Relaxed point defects in NaAgF4 (I4/mcm)

Each is one defect in a periodic cell, named by the atoms that it adds and removes. Nearby atoms may have rearranged, and its site needn't be the most stable one. Unless it was free, the lattice is the bulk crystal's, which may come from another functional.

Ag in place of one F atom (Ag11F39Na10, charge -4, atomic moments summing to 3.9 μB), loosely relaxed in r2SCAN+rVV10:
60
Lattice="8.1706 2.7235 -5.1917 -2.7235 8.1706 -5.1917 8.1706 2.7235 5.1917" pbc="T T T"
F 6.418 9.225 -8.971
Na 5.436 10.808 -7.724
F 6.503 7.09 -6.491
F 4.381 9.193 -6.461
F 7.177 9.851 -6.542
F 9.314 11.838 -6.456
Ag 8.081 5.368 -5.473
Ag 8.169 10.866 -5.167
Ag 5.503 8.137 -5.111
Ag -0.026 8.26 -5.08
F 7.081 4.355 -3.962
F 3.84 6.467 -3.969
F 11.798 6.974 -3.852
F 9.693 9.042 -3.853
F 12.498 9.818 -3.918
F 7.052 9.896 -3.863
F 4.447 3.685 -3.768
F 6.808 7.139 -3.798
F 9.182 11.845 -3.786
F 11.916 12.552 -3.824
F 9.833 4.066 -3.747
F 0.972 7.193 -3.697
F 4.484 9.16 -3.719
Ag 8.52 5.805 -2.913
Na 2.782 8.1 -2.65
Na 13.544 8.15 -2.665
Na 2.697 2.753 -2.598
Na 0.019 5.445 -2.597
Na 5.377 5.484 -2.626
Na 10.899 10.854 -2.584
Na 11.284 5.271 -2.524
Na 8.048 8.547 -2.409
F 9.827 7.112 -1.674
F 4.443 1.725 -1.477
F 6.514 3.805 -1.465
F 15.071 6.975 -1.536
F 11.932 9.168 -1.502
F 3.83 4.438 -1.379
F 1.763 6.502 -1.377
F 4.448 7.169 -1.376
F 1.655 1.131 -1.272
F 1.139 3.886 -1.302
F 3.683 9.838 -1.319
F 9.307 4.361 -1.22
F 12.518 6.48 -1.215
F 7.092 6.614 -1.241
F 6.416 9.371 -1.221
F 9.28 9.896 -1.222
Ag 5.48 2.719 -0.141
Ag 10.863 8.166 -0.147
Ag 2.728 5.428 -0.018
Ag 13.601 5.411 0.05
Ag 5.425 8.186 0.028
Ag 8.143 5.445 0.171
F 4.528 1.621 1.22
F 6.451 3.749 1.212
F 9.812 7.11 1.203
F 9.224 4.373 1.529
F 7.039 6.532 1.504
Na 8.127 2.736 2.6

Ag in place of one F atom (Ag11F39Na10, charge +1, atomic moments summing to 1 μB), relaxed in r2SCAN+rVV10:
60
Lattice="8.1706 2.7235 -5.1917 -2.7235 8.1706 -5.1917 8.1706 2.7235 5.1917" pbc="T T T"
F 6.287 9.087 -8.872
F 6.487 7.18 -6.527
F 7.19 9.95 -6.502
F 4.484 9.151 -6.435
F 9.355 11.704 -6.385
Ag 8.097 5.387 -5.498
Ag 5.556 8.167 -5.156
Ag 0.01 8.32 -5.145
Ag 8.189 10.848 -5.127
F 1.739 4.514 -3.96
F 3.804 6.438 -3.961
F 11.355 6.732 -3.953
F 9.373 8.518 -4.036
F 7.255 4.512 -3.86
F 6.688 7.225 -3.854
F 12.475 9.759 -3.949
F 11.907 12.636 -3.864
F 4.498 3.715 -3.829
F 9.941 3.969 -3.836
F 0.916 7.307 -3.78
F 4.583 9.104 -3.787
F 7.046 10.014 -3.829
F 9.193 11.743 -3.76
Ag 8.942 6.196 -3.198
Na 2.758 2.77 -2.654
Na 5.487 5.469 -2.657
Na 8.152 2.733 -2.602
Na 0.016 5.474 -2.632
Na 2.852 8.091 -2.641
Na 13.579 8.191 -2.635
Na 11.415 5.074 -2.483
Na 10.975 10.956 -2.543
Na 7.878 8.621 -2.343
F 1.068 3.788 -1.516
F 4.516 1.771 -1.449
F 6.5 3.788 -1.39
F 9.266 4.597 -1.356
F 1.829 6.443 -1.406
F 7.284 6.506 -1.381
F 4.555 7.234 -1.382
F 9.84 7.3 -1.447
F 11.889 9.178 -1.449
F 1.759 1.092 -1.325
F 3.85 4.529 -1.34
F 12.559 6.45 -1.269
F 3.647 9.89 -1.342
F 9.186 10.004 -1.242
F 6.33 9.383 -1.077
Ag 5.517 2.725 -0.114
Ag 2.574 5.255 -0.112
Ag 10.913 8.217 -0.091
Ag 8.203 5.502 0.01
Ag 13.633 5.467 0.014
Ag 5.356 8.183 0.082
F 4.633 1.61 1.196
F 6.4 3.742 1.24
F 9.166 4.498 1.331
F 7.15 6.454 1.304
Na 8.069 2.758 2.583
F 6.947 4.316 3.61

Ag in place of one F atom (Ag11F39Na10, charge -1, atomic moments summing to 2.9 μB), loosely relaxed in r2SCAN+rVV10:
60
Lattice="8.1706 2.7235 -5.1917 -2.7235 8.1706 -5.1917 8.1706 2.7235 5.1917" pbc="T T T"
F 6.381 9.171 -8.999
Na 5.411 10.789 -7.73
F 6.493 7.129 -6.515
F 7.198 9.895 -6.519
F 9.256 11.806 -6.466
F 4.407 9.159 -6.433
Ag 8.092 5.368 -5.495
Ag 8.168 10.876 -5.181
Ag 5.519 8.118 -5.111
Ag -0.026 8.288 -5.066
F 1.664 4.424 -4.001
F 7.086 4.362 -3.984
F 3.786 6.442 -3.986
F 11.766 7.029 -3.87
F 9.739 9.016 -3.892
F 12.56 9.856 -3.912
F 7.107 9.951 -3.876
F 4.451 3.655 -3.795
F 9.846 4.091 -3.767
F 6.803 7.164 -3.801
F 9.153 11.824 -3.835
F 11.876 12.558 -3.842
F 4.535 9.114 -3.707
F 0.926 7.271 -3.644
Ag 8.529 5.824 -2.921
Na 5.361 5.474 -2.661
Na 2.795 8.099 -2.656
Na 2.695 2.769 -2.588
Na 0.048 5.453 -2.596
Na 13.559 8.156 -2.647
Na 10.891 10.859 -2.555
Na 11.296 5.289 -2.537
Na 8.081 8.575 -2.413
F 9.829 7.113 -1.623
F 11.902 9.141 -1.513
F 4.462 1.749 -1.446
F 6.449 3.753 -1.448
F 1.798 6.479 -1.363
F 1.685 1.08 -1.298
F 1.128 3.868 -1.34
F 3.803 4.483 -1.346
F 4.48 7.196 -1.342
F 3.652 9.861 -1.305
F 9.212 4.382 -1.152
F 12.576 6.45 -1.227
F 7.103 6.52 -1.174
F 6.376 9.283 -1.231
F 9.252 9.926 -1.177
Ag 10.859 8.162 -0.162
Ag 5.486 2.705 -0.132
Ag 2.706 5.41 -0.026
Ag 13.613 5.424 0.049
Ag 5.415 8.183 0.029
Ag 8.147 5.453 0.192
F 4.571 1.663 1.217
F 6.427 3.701 1.2
F 9.164 4.434 1.533
F 7.109 6.479 1.514
Na 8.123 2.711 2.595
F 6.948 4.272 3.591

Ag in place of one F atom (Ag11F39Na10, charge -3, atomic moments summing to 3 μB), loosely relaxed in r2SCAN+rVV10:
60
Lattice="8.1706 2.7235 -5.1917 -2.7235 8.1706 -5.1917 8.1706 2.7235 5.1917" pbc="T T T"
F 6.407 9.197 -8.963
Na 5.421 10.793 -7.723
F 7.185 9.873 -6.561
F 6.478 7.121 -6.509
F 9.303 11.843 -6.465
F 4.388 9.173 -6.436
Ag 8.084 5.374 -5.481
Ag 8.17 10.873 -5.18
Ag 5.51 8.133 -5.109
Ag -0.023 8.272 -5.073
F 3.813 6.45 -3.985
F 7.092 4.36 -3.944
F 11.792 6.987 -3.866
F 9.714 9.04 -3.868
F 12.52 9.817 -3.918
F 7.056 9.911 -3.882
F 4.454 3.669 -3.76
F 9.847 4.066 -3.757
F 6.793 7.15 -3.808
F 9.172 11.836 -3.791
F 11.912 12.545 -3.824
F 0.955 7.229 -3.676
F 4.51 9.13 -3.709
Ag 8.521 5.815 -2.919
Na 13.539 8.144 -2.653
Na 2.697 2.763 -2.594
Na 0.036 5.448 -2.602
Na 5.367 5.471 -2.637
Na 2.79 8.1 -2.648
Na 10.892 10.852 -2.582
Na 11.295 5.28 -2.531
Na 8.057 8.577 -2.427
F 9.824 7.122 -1.682
F 4.455 1.736 -1.467
F 11.913 9.162 -1.513
F 6.493 3.785 -1.441
F 3.817 4.457 -1.374
F 1.776 6.499 -1.385
F 4.47 7.179 -1.381
F 1.677 1.107 -1.281
F 1.141 3.892 -1.313
F 3.675 9.845 -1.32
F 9.265 4.379 -1.202
F 12.526 6.472 -1.207
F 7.112 6.58 -1.217
F 6.419 9.355 -1.217
F 9.264 9.908 -1.198
Ag 10.856 8.16 -0.166
Ag 5.479 2.715 -0.13
Ag 2.719 5.424 -0.025
Ag 5.426 8.185 0.028
Ag 13.607 5.411 0.056
Ag 8.143 5.445 0.184
F 4.542 1.629 1.216
F 6.434 3.723 1.224
F 9.815 7.119 1.181
F 9.196 4.397 1.539
F 7.071 6.496 1.528
Na 8.123 2.727 2.605
F 6.911 4.257 3.641

Ag in place of one Na atom (Ag25F96Na23, charge +2, atomic moments summing to 2 μB), relaxed in r2SCAN+rVV10:
144
Lattice="-8.1706 -8.1706 -5.1917 8.1706 -8.1706 -5.1917 5.447 -5.447 10.3833" pbc="T T T"
F -0.994 -14.546 -9.054
Na 2.769 -13.582 -7.805
F 0.89 -14.732 -6.599
F 1.721 -17.313 -6.537
F -1.017 -12.654 -6.53
F 4.467 -12.618 -6.52
F -3.738 -11.859 -6.509
F 1.725 -11.927 -6.497
Ag 2.738 -16.35 -5.194
Ag -0.032 -13.642 -5.214
Ag -2.731 -10.88 -5.186
Ag 2.734 -10.904 -5.19
Ag 0.004 -8.177 -5.188
Ag 5.472 -8.138 -5.17
F 1.738 -17.332 -3.871
F 3.719 -15.356 -3.867
F 0.975 -14.62 -3.905
F -0.964 -12.632 -3.874
F 4.454 -12.634 -3.866
F -3.704 -11.878 -3.854
F 1.739 -11.888 -3.865
F -1.727 -9.905 -3.86
F 3.756 -9.89 -3.884
F -4.475 -9.166 -3.874
F 1.001 -9.167 -3.868
F -6.493 -7.204 -3.864
F -0.988 -7.185 -3.866
F 4.488 -7.153 -3.85
F -3.731 -6.437 -3.87
F 1.74 -6.428 -3.866
F 7.166 -11.844 -3.847
F 6.562 -9.063 -3.788
Na 2.721 -19.056 -2.601
Na 5.451 -16.32 -2.606
Na -2.73 -13.608 -2.58
Na 2.727 -13.623 -2.596
Na -5.425 -10.899 -2.593
Na 0.009 -10.884 -2.588
Na 5.416 -10.946 -2.575
Na -2.724 -8.164 -2.599
Na 2.713 -8.173 -2.599
Ag 8.056 -8.06 -2.599
Na 0.001 -5.451 -2.601
Na 5.355 -5.354 -2.598
F 4.461 -20.037 -1.329
F 3.717 -17.324 -1.334
F 1.735 -15.349 -1.336
F 7.186 -15.338 -1.326
F -0.991 -14.607 -1.335
F 4.47 -14.602 -1.325
F 0.987 -12.639 -1.342
F 6.449 -12.606 -1.318
F -1.729 -11.874 -1.332
F 3.702 -11.894 -1.321
F 9.174 -11.86 -1.315
F -3.719 -9.891 -1.326
F 1.735 -9.906 -1.322
F 7.219 -9.838 -1.323
F -0.986 -9.156 -1.325
F 4.45 -9.18 -1.307
F -4.481 -7.166 -1.338
F 0.992 -7.181 -1.329
F 6.372 -7.169 -1.332
F -1.732 -6.431 -1.331
F 3.714 -6.436 -1.323
F 1.735 -4.452 -1.325
F -0.977 -3.711 -1.324
Ag 5.456 -19.02 -0.028
Ag 2.729 -16.333 -0.007
Ag -0.001 -13.618 -0.009
Ag 5.455 -13.609 0.003
Ag -2.721 -10.885 -0.004
Ag 2.714 -10.902 0.005
Ag 8.181 -10.886 0.012
Ag 0.001 -8.164 0
Ag 5.403 -8.172 0.028
Ag -2.72 -5.445 -0.003
Ag 2.718 -5.443 0.004
Ag 0.014 -2.729 0.005
F 6.462 -18.063 1.309
F 3.718 -17.33 1.322
F 7.187 -15.351 1.326
F 1.739 -15.347 1.317
F -0.989 -14.604 1.321
F 4.463 -14.601 1.326
F 9.912 -14.595 1.344
F 0.989 -12.628 1.317
F 6.436 -12.622 1.336
F -1.731 -11.878 1.32
F 3.71 -11.882 1.331
F 9.148 -11.893 1.338
F -3.71 -9.903 1.327
F 1.736 -9.898 1.328
F 7.178 -9.898 1.327
F -0.99 -9.147 1.327
F 0.989 -7.171 1.324
F 6.417 -7.176 1.331
F -1.725 -6.426 1.322
F 3.711 -6.432 1.329
F 1.729 -4.441 1.327
F 0.968 -1.706 1.349
F 4.445 -9.158 1.367
Na -0.007 -16.327 2.587
Na 5.451 -16.328 2.598
Na -2.715 -13.614 2.58
Na 2.729 -13.613 2.591
Na 8.158 -13.634 2.598
Na 0.012 -10.89 2.58
Na 5.447 -10.906 2.611
Na 2.712 -8.159 2.611
Na 8.168 -8.176 2.606
Na 0.002 -5.437 2.598
F -1.726 -9.891 3.825
F 3.709 -15.357 3.861
F 9.172 -15.361 3.869
F 0.993 -14.586 3.856
F 6.441 -14.618 3.873
F 11.897 -14.589 3.903
F -0.999 -12.617 3.867
F 4.458 -12.633 3.873
F 9.908 -12.65 3.874
F 1.735 -11.881 3.859
F 7.186 -11.894 3.862
F 3.713 -9.908 3.867
F 9.154 -9.911 3.851
F 0.991 -9.15 3.859
F 6.429 -9.157 3.867
F 4.455 -7.175 3.87
F 1.735 -6.423 3.874
F 3.715 -4.451 3.876
Ag -0.006 -13.613 5.182
Ag 2.72 -10.895 5.19
Ag 8.155 -10.879 5.184
Ag 0.012 -8.154 5.186
Ag 5.44 -8.168 5.196
Ag 2.729 -5.441 5.203
F 3.707 -9.911 6.519
F 9.14 -9.874 6.504
F 6.429 -9.159 6.52
F 1.003 -9.147 6.509
F 4.456 -7.179 6.528
F 3.714 -4.449 6.531
Na 2.731 -8.169 7.784
F 6.443 -7.175 9.066

One interstitial Na atom (Ag24F96Na25, charge +1), relaxed in r2SCAN+rVV10:
145
Lattice="-8.1706 -8.1706 -5.1917 8.1706 -8.1706 -5.1917 5.447 -5.447 10.3833" pbc="T T T"
F -0.986 -14.595 -9.054
Na 2.721 -13.618 -8.059
F 1.716 -17.387 -6.532
F 1.001 -14.537 -6.499
F 4.442 -12.695 -6.496
F -1.044 -12.61 -6.528
F -3.722 -11.878 -6.522
F 1.8 -11.898 -6.501
Ag 2.724 -16.453 -5.195
Ag -0.115 -13.621 -5.19
Na 2.723 -13.618 -5.194
Ag -2.741 -10.88 -5.194
Ag 2.723 -10.784 -5.194
Ag 0.013 -8.181 -5.19
F 1.721 -17.381 -3.852
F 3.646 -15.336 -3.89
F 1.002 -14.542 -3.885
F 4.446 -12.7 -3.882
F -3.721 -11.878 -3.864
F 1.804 -11.899 -3.885
F 7.161 -11.901 -3.863
F -1.737 -9.904 -3.864
F 3.729 -9.852 -3.853
F -4.476 -9.165 -3.865
F 1.009 -9.184 -3.867
F 6.44 -9.164 -3.865
F -6.463 -7.201 -3.875
F -0.976 -7.192 -3.862
F 4.467 -7.178 -3.863
F -3.695 -6.459 -3.872
F 1.742 -6.444 -3.866
F -1.046 -12.615 -3.849
Na 5.448 -16.355 -2.59
Na -0.005 -10.884 -2.584
Na 5.457 -10.888 -2.583
Na -2.719 -8.182 -2.608
Na 8.161 -8.178 -2.61
Na 2.728 -8.144 -2.58
Na 0.031 -5.447 -2.619
Na 5.423 -5.448 -2.614
Na 2.728 -13.615 -2.327
F 4.46 -20.067 -1.335
F 3.7 -17.337 -1.327
F 1.712 -15.366 -1.318
F 7.18 -15.35 -1.338
F -0.993 -14.592 -1.329
F 4.475 -14.637 -1.318
F 0.97 -12.605 -1.322
F 6.437 -12.647 -1.334
F -1.749 -11.877 -1.331
F 3.742 -11.864 -1.318
F 9.152 -11.889 -1.331
F -3.734 -9.884 -1.326
F 1.752 -9.902 -1.328
F 7.18 -9.904 -1.329
F -0.987 -9.163 -1.329
F 4.464 -9.149 -1.326
F -4.53 -7.168 -1.313
F 0.998 -7.191 -1.331
F 6.457 -7.166 -1.327
F -1.68 -6.451 -1.343
F 3.726 -6.43 -1.327
F 1.731 -4.459 -1.328
F -1.008 -3.735 -1.325
Ag 5.436 -19.057 -0.013
Ag 2.711 -16.357 0.011
Ag -0.014 -13.609 0.01
Ag 5.46 -13.628 0.009
Ag -2.737 -10.887 -0.003
Ag 2.737 -10.88 0.013
Ag 8.156 -10.908 -0.002
Ag 0.018 -8.188 0
Ag 5.456 -8.158 0
Ag -2.61 -5.446 -0.001
Ag 2.724 -5.448 -0.001
Ag -0.01 -2.738 0
F 6.421 -18.047 1.314
F 3.713 -17.338 1.336
F 1.738 -15.36 1.342
F 7.195 -15.348 1.326
F -0.99 -14.611 1.338
F 4.465 -14.596 1.345
F 9.905 -14.601 1.34
F 0.984 -12.633 1.34
F 6.434 -12.617 1.333
F -1.744 -11.881 1.32
F 3.711 -11.876 1.346
F 9.157 -11.888 1.325
F -3.734 -9.891 1.325
F 1.733 -9.902 1.337
F 7.179 -9.903 1.325
F -0.991 -9.162 1.327
F 4.464 -9.147 1.327
F 0.997 -7.19 1.329
F 6.454 -7.161 1.326
F -1.678 -6.459 1.334
F 3.717 -6.437 1.326
F 1.723 -4.466 1.325
F 0.983 -1.747 1.325
Na 5.443 -16.33 2.587
Na 2.724 -13.619 2.602
Na 8.17 -13.592 2.581
Na 0 -10.895 2.589
Na 5.451 -10.887 2.599
Na 10.894 -10.922 2.61
Na 2.728 -8.164 2.598
Na 8.159 -8.175 2.612
Na 0.026 -5.451 2.611
Na 5.415 -5.449 2.618
Na 2.72 -2.752 2.577
F 9.178 -15.305 3.849
F -0.988 -12.637 3.845
F 1.743 -11.882 3.849
F -1.742 -9.918 3.842
F 0.985 -9.156 3.848
F 3.713 -15.352 3.862
F 0.99 -14.612 3.853
F 6.457 -14.624 3.865
F 11.889 -14.609 3.863
F 4.468 -12.633 3.871
F 9.91 -12.626 3.865
F 7.177 -11.889 3.861
F 3.716 -9.904 3.851
F 9.161 -9.911 3.855
F 6.438 -9.157 3.859
F 4.456 -7.18 3.866
F 1.737 -6.444 3.872
F 3.703 -4.45 3.867
Ag -0.013 -13.632 5.177
Ag 10.911 -13.606 5.191
Ag 2.739 -10.905 5.179
Ag 8.169 -10.896 5.185
Ag 0.013 -8.157 5.179
Ag 5.448 -8.172 5.19
Ag 2.725 -5.447 5.198
F 3.716 -9.921 6.52
F 9.157 -9.901 6.512
F 6.441 -9.163 6.515
F 1.017 -9.146 6.508
F 4.46 -7.185 6.522
F 3.716 -4.453 6.522
Na 2.739 -8.167 7.768
Na 8.164 -8.18 7.785
Na 5.445 -5.455 7.781
F 6.427 -7.193 9.057
